Relaxed structures from a DFT study of B on C's site at the 90° Shockley partial in C (Fd-3m)

They can include metastable forms and reference structures, such as a clean host or a free molecule. Learned potentials proposed many of the starting structures, and made any amorphous part.

The defect in the dipole's cell (BC575, charge +1), relaxed in r2SCAN:
576
Lattice="12.3639 -12.4029 0.0097 13.8274 12.4029 -0.0127 0 0 10.0687" pbc="T T T"
C 12.921 -10.569 0.015
C 14.335 -10.038 0.016
C 9.905 -8.526 0.011
C 14.274 -8.493 0.012
C 11.36 -7.995 0.011
C 15.7 -7.961 0.008
C 6.915 -6.466 0.009
C 11.336 -6.441 0.008
C 15.687 -6.433 0.007
C 12.797 -5.926 0.008
C 12.817 -4.379 0.008
C 17.146 -4.407 0.006
C 5.401 -3.85 0.002
C 14.285 -3.872 0.006
C 18.594 -3.925 0.018
C 9.895 -3.845 0.005
C 18.633 -2.392 0.027
C 22.829 -2.425 0.001
C 9.959 -2.287 0.007
C 14.355 -2.327 0.004
C 2.361 -1.815 0.015
C 11.477 -1.791 0.007
C 2.194 -0.247 0.032
C 11.63 -0.243 0.016
C 0.706 0.263 0.016
C 4.979 0.316 0.046
C 13.116 0.26 0.003
C 13.253 1.807 0.005
C 22.373 1.759 -0.001
C 4.832 1.893 0.006
C 8.998 1.93 0.017
C 14.742 2.314 0.002
C 23.815 2.323 0.005
C 10.431 2.376 0.006
C 19.25 3.818 0.019
C 10.486 3.903 0.005
C 14.814 3.86 0.002
C 20.747 4.339 0.002
C 11.933 4.394 0.003
C 16.298 4.365 0.003
C 7.638 5.949 -0.002
C 11.956 5.927 0.003
C 16.316 5.923 0.001
C 9.081 6.434 0.011
C 13.401 6.439 0.001
C 17.786 6.442 0.003
C 9.077 7.947 0.024
C 13.384 7.982 -0.001
C 17.766 8.011 -0.003
C 10.505 8.457 -0.001
C 14.822 8.505 -0.002
C 14.757 10.053 -0.003
C 11.86 10.538 -0.009
C 20.075 -1.944 0.116
C 19.212 2.228 0.062
C 8.776 0.446 0.173
C 20.415 -0.458 0.418
C 7.272 0.457 0.842
C 21.904 -0.45 1.095
C 6.945 1.945 1.139
C 7.66 -3.817 1.233
C 7.673 -2.233 1.203
C 9.262 -1.742 1.249
C 18.099 -0.317 1.232
C 15.294 0.242 1.241
C 24.741 0.243 1.249
C 8.326 2.474 1.248
C 5.481 4.459 1.231
C 10.749 -10.589 1.27
C 12.175 -10.054 1.273
C 12.104 -8.506 1.269
C 16.423 -8.469 1.261
C 9.143 -8.031 1.267
C 13.542 -7.983 1.269
C 9.125 -6.452 1.264
C 13.523 -6.439 1.267
C 17.841 -6.437 1.255
C 19.285 -5.956 1.265
C 6.176 -5.942 1.268
C 10.6 -5.928 1.267
C 14.97 -5.925 1.265
C 19.291 -4.454 1.276
C 10.616 -4.366 1.266
C 14.991 -4.389 1.265
C 6.168 -4.348 1.258
C 20.723 -3.971 1.313
C 12.101 -3.861 1.267
C 16.444 -3.892 1.264
C 16.505 -2.354 1.261
C 3.129 -2.321 1.274
C 12.171 -2.313 1.267
C 17.955 -1.879 1.27
C 22.122 -1.948 1.263
C 4.59 -1.762 1.282
C 13.662 -1.808 1.263
C 13.799 -0.262 1.256
C 4.435 -0.199 1.343
C 9.516 -0.189 1.311
C 2.89 0.292 1.304
C 10.973 0.281 1.283
C 19.886 1.702 1.336
C 11.102 1.833 1.268
C 15.441 1.787 1.258
C 2.711 1.855 1.268
C 21.529 2.215 1.263
C 12.565 2.329 1.265
C 16.961 2.278 1.26
C 4.1 2.403 1.259
C 17.024 3.838 1.261
C 21.487 3.814 1.257
C 12.636 3.872 1.262
C 8.346 3.961 1.258
C 18.521 4.343 1.274
C 9.785 4.424 1.262
C 14.101 4.379 1.261
C 9.8 5.937 1.267
C 14.125 5.926 1.26
C 18.528 5.927 1.264
C 11.238 6.438 1.262
C 15.585 6.441 1.259
C 11.225 7.965 1.262
C 15.565 7.995 1.257
C 12.651 8.49 1.258
C 17.02 8.527 1.257
C 12.592 10.032 1.252
C 14.004 10.565 1.254
C 13.854 12.136 1.254
C 20.72 -2.471 1.352
C 19.551 0.154 1.47
C 7.371 -0.158 2.316
C 22.492 0.196 2.444
C 6.205 2.47 2.435
C 12.924 -10.569 2.531
C 14.336 -10.035 2.534
C 9.901 -8.529 2.525
C 14.275 -8.494 2.528
C 11.357 -7.997 2.526
C 15.7 -7.968 2.524
C 6.915 -6.466 2.525
C 11.336 -6.443 2.525
C 15.685 -6.441 2.523
C 8.388 -5.927 2.519
C 12.796 -5.927 2.525
C 17.123 -5.938 2.518
C 12.818 -4.38 2.524
C 17.137 -4.426 2.523
C 8.394 -4.34 2.51
C 18.576 -3.961 2.528
C 14.284 -3.873 2.523
C 5.432 -3.82 2.522
C 9.889 -3.838 2.525
C 18.596 -2.474 2.537
C 22.827 -2.407 2.528
C 9.943 -2.278 2.53
C 14.354 -2.33 2.52
C 5.391 -2.22 2.514
C 2.353 -1.817 2.528
C 11.471 -1.787 2.531
C 15.818 -1.833 2.517
C 7.019 -1.7 2.45
C 15.946 -0.283 2.502
C 24.037 -0.294 2.483
C 2.188 -0.246 2.537
C 11.623 -0.242 2.546
C 17.404 0.189 2.475
C 0.71 0.263 2.522
C 13.119 0.261 2.53
C 17.651 1.74 2.537
C 13.255 1.807 2.523
C 22.332 1.76 2.499
C 4.807 1.942 2.525
C 8.966 1.879 2.516
C 14.743 2.312 2.519
C 23.795 2.318 2.509
C 10.415 2.353 2.524
C 19.257 3.815 2.549
C 10.478 3.892 2.521
C 14.816 3.86 2.518
C 6.201 3.967 2.472
C 20.751 4.344 2.522
C 11.929 4.388 2.52
C 16.3 4.366 2.519
C 7.632 4.454 2.509
C 11.953 5.923 2.52
C 16.319 5.927 2.517
C 7.638 5.955 2.52
C 9.082 6.436 2.531
C 13.399 6.438 2.518
C 17.793 6.451 2.519
C 9.079 7.943 2.545
C 13.382 7.981 2.516
C 17.777 8.028 2.514
C 10.502 8.466 2.525
C 14.819 8.504 2.515
C 14.753 10.051 2.512
C 11.852 10.544 2.508
C 19.978 -1.947 2.647
C 8.822 0.317 2.553
C 19.246 2.228 2.587
C 5.028 0.445 2.696
C 19.65 -0.458 2.944
C 6.52 0.453 3.375
C 18.145 -0.447 3.613
C 21.945 -0.318 3.74
C 6.849 1.933 3.67
C 10.737 -10.59 3.781
C 12.169 -10.055 3.787
C 12.102 -8.507 3.786
C 16.422 -8.464 3.788
C 9.154 -8.013 3.785
C 13.541 -7.984 3.786
C 9.133 -6.444 3.78
C 13.521 -6.441 3.784
C 17.843 -6.437 3.774
C 6.176 -5.942 3.784
C 10.603 -5.924 3.782
C 14.967 -5.928 3.782
C 19.285 -5.949 3.788
C 6.168 -4.351 3.778
C 10.619 -4.365 3.782
C 14.988 -4.396 3.782
C 19.292 -4.444 3.796
C 20.726 -3.958 3.819
C 12.104 -3.861 3.783
C 16.435 -3.903 3.781
C 7.656 -3.817 3.768
C 16.49 -2.377 3.779
C 3.119 -2.329 3.78
C 12.175 -2.314 3.784
C 7.666 -2.23 3.751
C 17.924 -1.929 3.769
C 22.093 -1.895 3.78
C 4.558 -1.763 3.778
C 13.665 -1.807 3.781
C 9.224 -1.742 3.808
C 13.803 -0.261 3.782
C 4.286 -0.192 3.84
C 15.289 0.243 3.769
C 24.733 0.244 3.753
C 2.84 0.286 3.806
C 10.924 0.288 3.818
C 11.092 1.832 3.788
C 15.439 1.789 3.778
C 2.706 1.859 3.786
C 12.562 2.327 3.781
C 16.957 2.287 3.778
C 21.58 2.289 3.789
C 4.1 2.419 3.786
C 8.291 2.394 3.758
C 17.022 3.843 3.778
C 21.519 3.847 3.779
C 8.329 3.924 3.767
C 12.635 3.872 3.779
C 18.52 4.349 3.79
C 9.775 4.407 3.778
C 14.101 4.378 3.777
C 5.484 4.455 3.752
C 9.794 5.928 3.784
C 14.124 5.925 3.776
C 18.528 5.929 3.779
C 11.236 6.432 3.778
C 15.584 6.44 3.775
C 11.225 7.959 3.777
C 15.564 7.993 3.772
C 12.65 8.49 3.773
C 17.016 8.524 3.772
C 12.592 10.035 3.769
C 14.006 10.567 3.769
C 13.857 12.137 3.76
C 20.717 -2.45 3.853
C 9.37 -0.194 3.857
C 20.12 1.726 3.854
C 20.496 0.177 3.989
C 6.427 -0.177 4.83
C 12.921 -10.569 5.049
C 9.906 -8.524 5.045
C 14.275 -8.492 5.046
C 11.359 -7.994 5.045
C 15.7 -7.96 5.043
C 6.916 -6.463 5.044
C 11.336 -6.44 5.043
C 15.687 -6.434 5.041
C 8.391 -5.929 5.037
C 12.797 -5.925 5.043
C 17.129 -5.928 5.036
C 12.818 -4.379 5.042
C 17.147 -4.407 5.041
C 8.399 -4.349 5.026
C 14.285 -3.872 5.041
C 5.401 -3.849 5.036
C 9.895 -3.844 5.039
C 22.826 -2.42 5.034
C 5.342 -2.292 5.027
C 9.959 -2.288 5.042
C 14.355 -2.328 5.039
C 2.361 -1.815 5.049
C 11.477 -1.79 5.041
C 15.827 -1.832 5.033
C 6.797 -1.725 4.962
C 15.995 -0.289 5.002
C 24.086 -0.288 5.012
C 17.55 0.195 4.963
C 22.639 0.189 4.98
C 0.705 0.264 5.049
C 13.116 0.26 5.038
C 17.691 1.742 5.009
C 13.253 1.807 5.038
C 22.363 1.762 5.041
C 4.832 1.893 5.041
C 14.74 2.314 5.035
C 23.806 2.327 5.037
C 6.207 2.45 4.967
C 10.43 2.376 5.04
C 19.261 3.818 5.046
C 10.486 3.903 5.039
C 14.814 3.86 5.035
C 6.197 3.957 5.001
C 20.752 4.348 5.038
C 7.631 4.444 5.024
C 11.933 4.394 5.037
C 16.298 4.366 5.035
C 7.638 5.949 5.032
C 11.955 5.927 5.037
C 16.316 5.924 5.034
C 9.08 6.436 5.045
C 13.401 6.44 5.035
C 17.786 6.446 5.035
C 13.383 7.982 5.032
C 17.766 8.012 5.03
C 10.503 8.461 5.032
C 14.822 8.505 5.032
C 14.757 10.053 5.031
C 11.856 10.541 5.024
C 14.335 -10.037 5.05
C 18.594 -3.923 5.053
C 18.632 -2.393 5.062
C 20.074 -1.932 5.15
C 2.194 -0.247 5.066
C 11.63 -0.243 5.051
C 4.979 0.317 5.08
C 8.998 1.93 5.051
C 19.255 2.228 5.06
C 9.076 7.947 5.058
C 8.776 0.447 5.207
C 20.403 -0.45 5.446
C 7.273 0.457 5.876
C 21.901 -0.446 6.126
C 7.674 -2.232 6.237
C 6.945 1.945 6.173
C 10.749 -10.588 6.302
C 12.177 -10.053 6.305
C 12.104 -8.505 6.303
C 16.423 -8.469 6.295
C 9.144 -8.03 6.303
C 13.543 -7.982 6.303
C 9.125 -6.451 6.298
C 13.523 -6.439 6.301
C 17.841 -6.437 6.289
C 19.285 -5.955 6.3
C 6.176 -5.94 6.302
C 10.6 -5.928 6.301
C 14.97 -5.924 6.3
C 19.291 -4.452 6.311
C 10.616 -4.365 6.3
C 14.992 -4.389 6.299
C 6.168 -4.347 6.292
C 20.724 -3.969 6.346
C 12.102 -3.861 6.301
C 16.444 -3.891 6.299
C 7.66 -3.816 6.268
C 16.505 -2.353 6.296
C 3.13 -2.321 6.308
C 12.171 -2.313 6.302
C 17.956 -1.877 6.303
C 22.12 -1.944 6.296
C 4.59 -1.762 6.316
C 13.662 -1.807 6.297
C 9.262 -1.741 6.283
C 13.799 -0.262 6.29
C 18.1 -0.316 6.269
C 9.516 -0.189 6.346
C 15.296 0.243 6.274
C 24.739 0.243 6.281
C 2.89 0.292 6.338
C 10.973 0.281 6.318
C 11.102 1.833 6.303
C 15.443 1.787 6.285
C 2.711 1.855 6.302
C 21.532 2.217 6.305
C 12.565 2.329 6.299
C 16.965 2.28 6.286
C 4.1 2.403 6.293
C 8.326 2.474 6.283
C 17.024 3.84 6.29
C 21.488 3.817 6.295
C 12.636 3.872 6.296
C 8.346 3.961 6.292
C 18.521 4.349 6.302
C 9.785 4.424 6.297
C 14.101 4.379 6.294
C 5.481 4.459 6.265
C 9.8 5.937 6.301
C 14.125 5.926 6.293
C 18.528 5.929 6.292
C 11.238 6.438 6.296
C 15.585 6.442 6.292
C 11.225 7.966 6.295
C 15.565 7.996 6.291
C 12.651 8.491 6.291
C 17.02 8.527 6.291
C 12.591 10.033 6.285
C 14.004 10.566 6.288
C 13.853 12.136 6.287
C 20.719 -2.469 6.385
C 4.435 -0.199 6.377
C 19.887 1.709 6.359
C 19.551 0.16 6.503
C 7.371 -0.158 7.35
C 8.394 -4.34 7.544
C 5.391 -2.22 7.548
C 7.019 -1.7 7.485
C 15.948 -0.28 7.537
C 24.037 -0.297 7.516
C 17.407 0.195 7.508
C 22.496 0.19 7.479
C 22.344 1.761 7.539
C 23.808 2.315 7.538
C 6.205 2.469 7.469
C 6.201 3.967 7.507
C 7.632 4.454 7.543
C 13.382 7.981 7.55
C 17.777 8.027 7.548
C 14.82 8.503 7.549
C 14.753 10.05 7.546
C 11.855 10.542 7.541
C 12.924 -10.569 7.565
C 14.337 -10.036 7.568
C 9.902 -8.53 7.559
C 14.275 -8.493 7.562
C 11.359 -7.998 7.56
C 15.7 -7.968 7.559
C 6.914 -6.466 7.56
C 11.335 -6.442 7.559
C 15.686 -6.44 7.558
C 8.388 -5.928 7.554
C 12.797 -5.927 7.559
C 17.124 -5.937 7.552
C 12.818 -4.38 7.558
C 17.138 -4.422 7.557
C 18.578 -3.959 7.563
C 14.285 -3.872 7.557
C 5.432 -3.821 7.556
C 9.889 -3.838 7.559
C 18.598 -2.466 7.572
C 22.829 -2.409 7.561
C 9.943 -2.277 7.564
C 14.354 -2.329 7.555
C 2.353 -1.817 7.562
C 11.471 -1.787 7.566
C 15.819 -1.831 7.551
C 2.188 -0.246 7.571
C 11.623 -0.242 7.58
C 0.71 0.263 7.555
C 8.822 0.317 7.587
C 13.12 0.261 7.564
C 13.257 1.807 7.556
C 17.646 1.753 7.558
C 4.807 1.942 7.559
C 8.966 1.88 7.551
C 19.212 2.249 7.586
C 14.746 2.313 7.551
C 10.416 2.353 7.558
C 19.243 3.821 7.569
C 10.478 3.892 7.555
C 14.817 3.861 7.551
C 20.747 4.339 7.557
C 11.93 4.388 7.555
C 16.301 4.366 7.551
C 11.953 5.923 7.554
C 16.319 5.927 7.55
C 7.639 5.956 7.554
C 9.083 6.435 7.564
C 13.4 6.437 7.552
C 17.793 6.45 7.552
C 9.08 7.944 7.578
C 10.504 8.463 7.558
C 19.985 -1.952 7.677
C 5.028 0.445 7.73
C 19.66 -0.441 7.99
C 6.52 0.452 8.409
C 18.151 -0.434 8.652
C 6.849 1.933 8.705
C 10.74 -10.592 8.816
C 12.173 -10.057 8.821
C 12.101 -8.508 8.82
C 16.422 -8.463 8.822
C 9.157 -8.017 8.819
C 13.542 -7.984 8.82
C 9.131 -6.443 8.814
C 13.521 -6.441 8.819
C 17.843 -6.436 8.809
C 6.175 -5.945 8.818
C 10.603 -5.926 8.817
C 14.968 -5.928 8.817
C 19.286 -5.949 8.822
C 6.168 -4.351 8.812
C 10.618 -4.365 8.816
C 14.988 -4.395 8.816
C 19.292 -4.442 8.83
C 12.104 -3.862 8.817
C 16.437 -3.901 8.815
C 7.656 -3.818 8.803
C 16.492 -2.373 8.814
C 3.119 -2.329 8.814
C 12.175 -2.313 8.818
C 7.666 -2.23 8.785
C 17.927 -1.922 8.804
C 22.104 -1.909 8.815
C 4.559 -1.763 8.812
C 13.665 -1.807 8.815
C 9.224 -1.742 8.842
C 13.803 -0.26 8.816
C 21.953 -0.335 8.779
C 15.29 0.244 8.804
C 24.735 0.241 8.788
C 2.84 0.286 8.84
C 11.093 1.833 8.822
C 15.44 1.791 8.813
C 2.706 1.859 8.82
C 12.564 2.327 8.815
C 16.956 2.29 8.812
C 21.63 2.271 8.814
C 4.1 2.419 8.82
C 8.291 2.393 8.793
C 17.02 3.845 8.813
C 21.513 3.841 8.812
C 8.329 3.925 8.801
C 12.636 3.872 8.813
C 18.516 4.346 8.824
C 9.776 4.406 8.813
C 14.102 4.378 8.811
C 5.484 4.455 8.786
C 9.795 5.928 8.818
C 14.125 5.925 8.81
C 18.526 5.928 8.814
C 11.237 6.431 8.812
C 15.584 6.439 8.81
C 11.226 7.958 8.811
C 15.564 7.993 8.807
C 12.651 8.489 8.808
C 17.016 8.522 8.806
C 12.593 10.034 8.803
C 14.008 10.565 8.804
C 13.858 12.136 8.794
C 20.729 -3.962 8.852
C 20.72 -2.451 8.886
C 4.286 -0.192 8.874
C 9.37 -0.194 8.891
C 10.925 0.288 8.852
B 20.072 1.739 8.88
C 20.541 0.127 9.043
C 6.427 -0.177 9.864
C 6.798 -1.726 9.996
C 15.995 -0.287 10.038
C 24.09 -0.291 10.049
C 17.547 0.2 10.002
C 22.648 0.181 10.018
C 6.207 2.45 10.001
C 6.197 3.957 10.035
C 8.39 -5.932 10.07
C 17.129 -5.928 10.07
C 8.398 -4.349 10.061
C 5.342 -2.291 10.061
C 15.828 -1.831 10.067
C 17.679 1.751 10.061
C 7.631 4.443 10.058
